Relaxed structures from a DFT study of a neutral Ge atom on Ga's site in H-covered GaN(0001)-2×2 with N adatoms

They can include metastable forms and reference structures, such as a clean host or a free molecule. Learned potentials proposed many of the starting structures, and made any amorphous part.

A slab (B3F9Ga59GeH15N63), relaxed in r2SCAN+rVV10 with the first 45 atoms held:
150
Lattice="11.0051 0 0 -5.5026 9.5307 0 0 0 27.5" pbc="T T F"
F 0.544 0.077 6
F 2.546 1.078 6
F 7.915 2.021 6
F 6.047 3.254 6
F 8.049 4.255 6
F 2.412 5.198 6
F 0.545 6.431 6
F 2.546 7.432 6
F -3.091 8.375 6
B 1.834 0 6.457
B 7.337 3.177 6.457
B 1.834 6.354 6.457
H 7.337 0 6.987
H -0.917 1.588 6.987
H 4.586 1.588 6.987
H 1.834 3.177 6.987
H -0.917 4.765 6.987
H 4.585 4.765 6.987
H -3.668 6.354 6.987
H -0.917 7.942 6.987
H 4.585 7.942 6.987
N 1.834 0 7.997
N 7.337 0 7.997
N -0.917 1.588 7.997
N 4.586 1.588 7.997
N 1.834 3.177 7.997
N 7.337 3.177 7.997
N -0.917 4.765 7.997
N 4.585 4.765 7.997
N -3.668 6.354 7.997
N 1.834 6.354 7.997
N -0.917 7.942 7.997
N 4.585 7.942 7.997
Ga 3.668 0 8.635
Ga 9.171 0 8.635
Ga 0.917 1.588 8.635
Ga 6.42 1.588 8.635
Ga -1.834 3.177 8.635
Ga 3.668 3.177 8.635
Ga 0.917 4.765 8.635
Ga 6.42 4.765 8.635
Ga -1.834 6.354 8.635
Ga 3.668 6.354 8.635
Ga -4.585 7.942 8.635
Ga 0.917 7.942 8.635
N 3.671 0.001 10.581
N 9.174 0.003 10.573
N 0.914 1.594 10.582
N 6.416 1.582 10.575
N -1.825 3.174 10.581
N 3.665 3.176 10.573
N 0.915 4.756 10.581
N 6.416 4.771 10.583
N -1.834 6.353 10.567
N 3.675 6.355 10.575
N 0.914 7.948 10.583
N 6.418 7.94 10.581
Ga 7.336 0.004 11.234
Ga -0.918 1.589 11.219
Ga 4.589 1.587 11.23
Ga 1.834 3.178 11.219
Ga 7.337 3.173 11.218
Ga -0.918 4.767 11.23
Ga 4.582 4.768 11.234
Ga -3.666 6.356 11.234
Ga 1.837 6.351 11.218
Ga -0.921 7.942 11.234
Ga 4.585 7.939 11.23
Ga -3.668 9.53 11.201
N 1.809 0.045 13.184
N 7.355 0.012 13.174
N -0.866 1.587 13.192
N 4.589 1.59 13.165
N 1.81 3.132 13.192
N 7.353 3.165 13.165
N -0.919 4.77 13.165
N 4.566 4.756 13.174
N 1.837 6.334 13.165
N -3.664 6.374 13.174
N -0.936 7.949 13.174
N 4.583 7.94 13.165
Ge 0.918 1.587 13.794
Ga 6.415 1.59 13.846
Ga 6.421 4.764 13.792
Ga 3.669 6.358 13.846
Ga 0.918 7.941 13.792
Ga 3.693 0.017 13.852
Ga -1.834 3.208 13.852
Ga 3.695 3.159 13.856
Ga 0.89 4.781 13.852
Ga -1.831 6.349 13.851
Ga 6.393 7.93 13.852
Ga 3.671 9.499 13.856
N 0.917 1.588 15.647
N 6.42 4.765 15.701
N 0.917 7.942 15.701
N 3.682 0.023 15.787
N 6.393 1.589 15.788
N -1.821 3.2 15.787
N 3.682 3.152 15.79
N 0.889 4.765 15.787
N -1.821 6.331 15.791
N 3.681 6.376 15.789
N 6.392 7.943 15.787
N 3.683 9.506 15.79
Ga 10.085 1.589 16.388
Ga 1.836 3.18 16.387
Ga 7.323 3.193 16.392
Ga 4.607 4.769 16.392
Ga 7.329 6.334 16.391
Ga 1.827 6.374 16.392
Ga -0.896 7.939 16.392
Ga -3.666 9.527 16.388
Ga 1.821 9.514 16.391
Ga 4.59 1.588 16.57
Ga -0.919 4.768 16.57
Ga 4.584 7.938 16.57
N 1.811 0.041 18.274
N -0.87 1.59 18.274
N 1.811 3.138 18.273
N 7.318 3.214 18.287
N 4.626 4.765 18.287
N 7.315 6.321 18.286
N 1.813 6.389 18.287
N -0.876 7.945 18.287
N 1.816 9.496 18.286
N 4.586 1.589 18.723
N -0.917 4.766 18.723
N 4.585 7.942 18.723
Ga 0.918 1.59 19.022
Ga 6.42 4.767 19.027
Ga 0.918 7.943 19.027
Ga 9.092 0.141 19.068
Ga 6.587 1.589 19.071
Ga 9.091 3.036 19.071
Ga 3.587 3.316 19.068
Ga 1.079 4.764 19.068
Ga 3.584 6.208 19.074
Ga -1.918 6.499 19.071
Ga -4.424 7.944 19.068
Ga -1.916 9.391 19.071
N 8.267 1.588 20.269
N 2.744 4.753 20.269
N -2.758 7.953 20.269
H 0.918 1.59 20.592
H 6.42 4.767 20.599
H 0.918 7.943 20.599
H 8.274 1.588 21.285
H 2.741 4.747 21.285
H -2.761 7.959 21.286
